In8Se7S (R3m)

This crystal was built from InS (R-3m; itself a constructed crystal) by replacing 87.5% of the S by Se in an ordered pattern.

Method
Structure relaxed by HSE06+D3 in the program VASP. Also run on that structure: G0W0@r2SCAN (VASP).

Computing times, on virtual CPUs of a shared Intel Xeon server
Method | k-points | One run
HSE06+D3 (VASP) | 2×2×2 | 7.8 min on 16 CPUs
r2SCAN+D3(BJ) (VASP) | 4×4×4 | 3.4 min on 6 CPUs
G0W0@r2SCAN (VASP) | 2×2×2 | 27 min on 16 CPUs
evGW0@PBEsol (VASP) | 2×2×2 | 22 min on 16 CPUs
One run is the wall time to compute the 16-atom cell from scratch, at fixed geometry with those k-points, plus any analysis of its bands, orbitals and charges, which differs between methods. Semilocal runs correct the energies, forces and stresses of HSE06+D3 (VASP) for a coarse k-mesh, and a single run's time leaves them out.

The G0W0@r2SCAN gap is rough, as its basis and k-mesh aren't fully converged. HSE06+D3 (VASP): In tests on layered crystals, this functional mostly had a layer's own lattice within 1%, but put the layers 2 to 3% too far apart. The HSE06+D3 k-mesh is coarse, which can put its gap about 0.05 eV off.

Structure
The crystal is trigonal (R3m). Its primitive cell in POSCAR format:
In8Se7S
1.0
8.03 0 0
4.015 -6.9542 0
-4.015 2.3181 -8.5674
Se S In
7 1 8
Direct
0.7686 0.7686 0.3058
0.7695 0.2696 0.3087
0.2696 0.7695 0.3087
0.2696 0.2696 0.3087
0.7302 0.2298 0.6902
0.7302 0.7302 0.6902
0.2298 0.7302 0.6902
0.2361 0.2361 0.7082
0.9458 0.9458 0.8373
0.9491 0.4432 0.8355
0.4432 0.9491 0.8355
0.4432 0.4432 0.8355
0.5531 0.0547 0.161
0.5531 0.5531 0.161
0.0542 0.0542 0.1626
0.0547 0.5531 0.161

Properties
Property | Method and value
Band gap (eV) | HSE06+D3 gives 1.24, G0W0@r2SCAN gives 1.41
Volume per atom (Å³) | HSE06+D3 gives 29.90

In HSE06+D3 the gap is direct in this ordered cell; the valence edge is mainly Se p; the conduction edge is mainly In s and Se s. The self-consistent evGW0@PBEsol in the program VASP gives a band gap of 1.19 eV. Rev-vdW-DF2 in the program VASP disagrees on the band gap, giving 0.20 eV. r2SCAN+D3(BJ) in the program VASP disagrees on the band gap, giving 0.83 eV.

Stability
At 0 K, the machine-learned potential MACE-MPA-0+D3(BJ) finds no imaginary vibration in a supercell of 64 atoms.